Relaxed structures from a DFT study of one Sn atom on free-standing monolayer 1H-MoS2 with a 21.8° tilt boundary of pentagons and heptagons, with Mo-Mo bonds

They can include metastable forms and reference structures, such as a clean host or a free molecule. Learned potentials proposed many of the starting structures, and made any amorphous part.

A slab (Mo40S80Sn), relaxed in r2SCAN+rVV10:
121
Lattice="16.932 0 0 0 20.971 0 0 0 17" pbc="T T F"
S 4.817 9.436 6.308
S 13.257 9.448 6.275
S 4.816 11.534 6.307
S 13.257 11.523 6.274
S 3.591 1.43 6.442
S 12.12 1.432 6.39
S 0.539 2.317 6.441
S 9.001 2.268 6.422
S 14.553 3.344 6.444
S 2.992 4.413 6.441
S 11.449 4.416 6.43
S 8.43 5.462 6.408
S 16.913 5.483 6.415
S 5.446 6.453 6.403
S 13.914 6.509 6.413
S 2.387 7.422 6.361
S 10.831 7.423 6.358
S 7.863 8.704 6.434
S 16.341 8.694 6.416
S 1.885 10.486 6.379
S 10.349 10.486 6.367
S 7.863 12.267 6.434
S 16.341 12.277 6.416
S 2.386 13.548 6.361
S 10.831 13.548 6.358
S 5.446 14.517 6.403
S 13.914 14.461 6.413
S 8.43 15.509 6.408
S 16.913 15.488 6.415
S 2.993 16.557 6.441
S 11.449 16.555 6.43
S 14.553 17.627 6.444
S 0.539 18.654 6.441
S 9.001 18.702 6.422
S 3.592 19.54 6.442
S 12.12 19.539 6.391
S 6.539 0 6.513
S 15.1 0 6.527
S 6.075 3.291 6.463
S 6.076 17.679 6.463
Mo 6.072 8.188 7.95
Mo 14.576 8.262 7.947
Mo 2.997 9.072 7.946
Mo 11.45 9.076 7.944
Mo 0.102 10.486 7.942
Mo 8.606 10.486 7.943
Mo 2.997 11.899 7.946
Mo 11.45 11.895 7.944
Mo 14.576 12.708 7.948
Mo 6.071 12.781 7.95
Mo 13.162 0 8.01
Mo 10.411 1.166 8
Mo 7.234 1.821 8.004
Mo 15.708 1.896 8.003
Mo 4.25 3.101 8.014
Mo 12.732 3.112 7.986
Mo 1.165 4.123 7.997
Mo 9.616 4.092 7.976
Mo 6.658 5.08 7.973
Mo 15.125 5.123 7.97
Mo 3.615 6.129 7.971
Mo 12.069 6.14 7.959
Mo 0.597 7.227 7.956
Mo 9.048 7.207 7.953
Mo 0.597 13.744 7.957
Mo 9.048 13.764 7.953
Mo 3.615 14.841 7.971
Mo 12.069 14.83 7.959
Mo 15.126 15.848 7.971
Mo 6.658 15.89 7.973
Mo 1.165 16.847 7.997
Mo 9.616 16.879 7.976
Mo 4.25 17.869 8.014
Mo 12.732 17.858 7.985
Mo 15.709 19.075 8.003
Mo 7.234 19.15 8.003
Mo 10.411 19.805 8
Mo 4.645 0 8.052
Mo 1.87 1.206 8.052
Mo 1.87 19.764 8.052
S 6.587 0 9.524
S 15.115 0 9.501
S 6.102 3.326 9.527
S 14.537 3.374 9.528
S 11.448 4.441 9.516
S 2.994 4.462 9.543
S 8.435 5.487 9.524
S 16.899 5.528 9.529
S 5.452 6.477 9.523
S 13.91 6.53 9.503
S 10.831 7.439 9.544
S 7.863 8.715 9.461
S 16.337 8.71 9.477
S 1.882 10.486 9.506
S 10.349 10.486 9.519
S 7.863 12.256 9.462
S 16.337 12.261 9.478
S 10.831 13.532 9.544
S 13.91 14.441 9.503
S 5.452 14.492 9.523
S 16.899 15.443 9.529
S 8.435 15.484 9.524
S 2.994 16.509 9.543
S 11.448 16.53 9.516
S 6.103 17.644 9.527
S 14.537 17.596 9.528
S 12.116 1.45 9.608
S 9.011 2.296 9.565
S 0.484 2.401 9.612
S 2.382 7.448 9.551
S 4.814 9.438 9.586
S 13.255 9.449 9.615
S 4.813 11.533 9.587
S 13.254 11.522 9.615
S 2.382 13.523 9.551
S 0.484 18.57 9.612
S 9.011 18.675 9.565
S 12.116 19.521 9.608
S 3.644 1.478 9.652
S 3.644 19.493 9.652
Sn 1.38 -0.001 10.726

A slab (Mo40S80Sn), relaxed in r2SCAN+rVV10:
121
Lattice="16.932 0 0 0 20.971 0 0 0 17" pbc="T T F"
S 13.23 9.449 6.443
S 4.853 9.482 6.448
S 2.444 7.456 6.523
S 1.901 10.519 6.546
S 13.228 11.523 6.453
S 4.817 11.556 6.468
S 16.928 5.561 6.605
S 5.549 6.496 6.622
S 13.897 6.542 6.619
S 10.854 7.383 6.578
S 7.914 8.665 6.615
S 16.33 8.742 6.57
S 10.321 10.481 6.571
S 7.867 12.306 6.631
S 16.329 12.291 6.605
S 2.391 13.587 6.591
S 10.81 13.569 6.584
S 0.677 2.451 6.723
S 14.547 3.415 6.721
S 3.125 4.45 6.66
S 8.499 5.404 6.678
S 13.876 14.442 6.659
S 5.45 14.522 6.677
S 16.9 15.49 6.722
S 8.417 15.555 6.693
S 3.575 1.422 6.823
S 9.079 2.2 6.815
S 6.144 3.258 6.77
S 11.51 4.34 6.776
S 2.982 16.595 6.793
S 11.439 16.587 6.766
S 6.031 17.724 6.817
S 9.002 18.746 6.796
S 6.497 -0.001 6.898
S 12.243 1.362 6.905
S 14.534 17.587 6.864
S 3.45 19.571 6.924
S 12.188 19.556 6.89
S 0.498 18.623 6.954
S 15.205 0.01 7.329
Mo 0.628 7.313 8.11
Mo 6.154 8.274 8.141
Mo 14.57 8.31 8.124
Mo 3.036 9.11 8.103
Mo 11.444 9.069 8.139
Mo 0.107 10.502 8.103
Mo 8.554 10.48 8.139
Mo 3.013 11.909 8.136
Mo 11.429 11.89 8.143
Mo 14.549 12.657 8.149
Mo 1.276 4.292 8.206
Mo 6.714 5.104 8.23
Mo 15.142 5.232 8.195
Mo 3.702 6.201 8.155
Mo 12.095 6.154 8.216
Mo 9.081 7.2 8.183
Mo 6.112 12.73 8.168
Mo 0.591 13.701 8.192
Mo 9.036 13.759 8.193
Mo 3.619 14.824 8.245
Mo 12.037 14.795 8.228
Mo 15.904 2.255 8.322
Mo 4.305 3.133 8.309
Mo 9.66 4.083 8.308
Mo 15.087 15.728 8.284
Mo 6.644 15.884 8.267
Mo 9.597 16.872 8.306
Mo 7.268 1.817 8.366
Mo 12.822 3.129 8.393
Mo 1.158 16.767 8.382
Mo 12.71 17.782 8.408
Mo 4.224 17.881 8.402
Mo 7.214 19.15 8.372
Mo 10.401 19.802 8.421
Mo 4.605 0.016 8.458
Mo 10.474 1.174 8.457
Mo 1.855 1.319 8.456
Mo 15.675 18.799 8.593
Mo 1.765 19.722 8.619
Mo 13.166 20.895 8.625
S 16.343 8.761 9.642
S 0.015 5.683 9.714
S 5.511 6.57 9.721
S 13.937 6.618 9.729
S 2.421 7.508 9.708
S 7.888 8.709 9.685
S 1.888 10.485 9.666
S 10.324 10.475 9.698
S 7.859 12.249 9.693
S 16.316 12.201 9.676
Sn 16.679 0.222 9.789
S 6.137 3.38 9.828
S 11.495 4.497 9.841
S 3.097 4.588 9.772
S 8.465 5.52 9.8
S 10.85 7.464 9.775
S 13.242 9.435 9.814
S 4.815 9.463 9.799
S 4.797 11.528 9.819
S 13.226 11.498 9.816
S 2.382 13.475 9.783
S 10.803 13.477 9.783
S 13.864 14.306 9.766
S 5.463 14.425 9.771
S 16.876 15.297 9.835
S 8.414 15.443 9.81
S 6.574 0.011 9.9
S 9.026 2.336 9.947
S 14.645 3.557 9.871
S 3.023 16.436 9.89
S 11.394 16.427 9.859
S 6.093 17.613 9.875
S 8.974 18.634 9.933
S 3.641 1.571 9.997
S 0.689 2.8 9.95
S 14.466 17.282 9.975
S 12.175 1.503 10.088
S 0.545 18.294 10.132
S 12.005 19.399 10.08
S 3.623 19.485 10.077
S 14.72 20.154 10.557

A slab (Mo40S80Sn), relaxed in r2SCAN+rVV10:
121
Lattice="16.932 0 0 0 20.971 0 0 0 17" pbc="T T F"
S 4.842 9.435 6.016
S 13.3 9.436 6.022
S 4.836 11.533 6.024
S 13.301 11.533 6.033
S 3.614 1.446 6.074
S 12.131 1.428 6.079
S 0.539 2.331 6.095
S 9.018 2.271 6.096
S 6.103 3.295 6.135
S 14.568 3.341 6.138
S 3 4.422 6.119
S 11.462 4.411 6.126
S 8.45 5.465 6.104
S 16.915 5.491 6.114
S 5.465 6.458 6.098
S 13.923 6.474 6.105
S 2.397 7.429 6.066
S 10.856 7.423 6.067
S 7.893 8.707 6.142
S 1.925 10.487 6.083
S 10.386 10.489 6.08
S 7.885 12.266 6.147
S 2.382 13.546 6.087
S 10.851 13.556 6.079
S 5.443 14.515 6.111
S 13.921 14.504 6.134
S 8.428 15.508 6.114
S 11.44 16.564 6.149
S 6.07 17.679 6.146
S 8.994 18.702 6.106
S 3.581 19.538 6.096
S 12.112 19.528 6.089
S 6.556 0 6.164
S 16.357 8.715 6.15
S 16.354 12.259 6.167
S 16.906 15.489 6.154
S 2.97 16.552 6.153
S 14.55 17.635 6.199
S 0.526 18.65 6.162
S 15.121 20.959 6.264
Mo 4.655 0.006 7.686
Mo 1.885 1.187 7.685
Mo 10.409 1.165 7.68
Mo 7.248 1.812 7.671
Mo 15.743 1.927 7.693
Mo 4.272 3.094 7.669
Mo 12.745 3.102 7.68
Mo 1.168 4.108 7.674
Mo 9.629 4.081 7.667
Mo 6.671 5.074 7.66
Mo 15.134 5.107 7.675
Mo 3.63 6.126 7.66
Mo 12.087 6.123 7.664
Mo 0.614 7.217 7.664
Mo 9.07 7.201 7.657
Mo 6.099 8.184 7.654
Mo 14.559 8.194 7.662
Mo 3.02 9.071 7.658
Mo 11.473 9.071 7.659
Mo 0.181 10.481 7.666
Mo 8.637 10.486 7.655
Mo 3.017 11.897 7.667
Mo 11.472 11.903 7.665
Mo 6.089 12.785 7.66
Mo 14.552 12.769 7.68
Mo 0.606 13.746 7.694
Mo 9.058 13.771 7.665
Mo 3.616 14.845 7.683
Mo 12.074 14.853 7.685
Mo 6.649 15.899 7.671
Mo 15.132 15.85 7.716
Mo 1.152 16.857 7.725
Mo 9.601 16.892 7.681
Mo 4.245 17.885 7.689
Mo 12.701 17.879 7.715
Mo 15.72 19.068 7.747
Mo 7.225 19.16 7.678
Mo 1.872 19.831 7.721
Mo 10.388 19.809 7.691
Mo 13.137 20.958 7.706
S 6.568 0.006 9.189
S 15.084 0.035 9.19
S 9.01 2.283 9.248
S 6.105 3.305 9.198
S 14.559 3.366 9.227
S 3.01 4.434 9.215
S 11.455 4.426 9.214
S 8.446 5.474 9.218
S 16.919 5.504 9.227
S 5.467 6.465 9.217
S 13.917 6.484 9.228
S 7.89 8.708 9.167
S 16.356 8.714 9.177
S 1.93 10.477 9.243
S 10.379 10.483 9.237
S 16.351 12.232 9.19
S 7.884 12.257 9.171
S 5.458 14.501 9.229
S 8.422 15.494 9.227
S 3.008 16.532 9.245
S 11.409 16.541 9.234
S 6.083 17.669 9.21
S 3.624 1.461 9.282
S 12.107 1.454 9.297
S 0.555 2.355 9.274
S 2.402 7.432 9.253
S 10.85 7.428 9.251
S 4.844 9.43 9.295
S 13.293 9.426 9.304
S 4.844 11.526 9.296
S 13.29 11.519 9.306
S 2.4 13.523 9.275
S 10.837 13.538 9.262
S 13.9 14.466 9.252
S 16.913 15.442 9.271
S 14.482 17.575 9.275
S 0.594 18.648 9.341
S 8.982 18.692 9.256
S 3.631 19.539 9.294
S 12.073 19.543 9.327
Sn 15.582 19.217 10.984
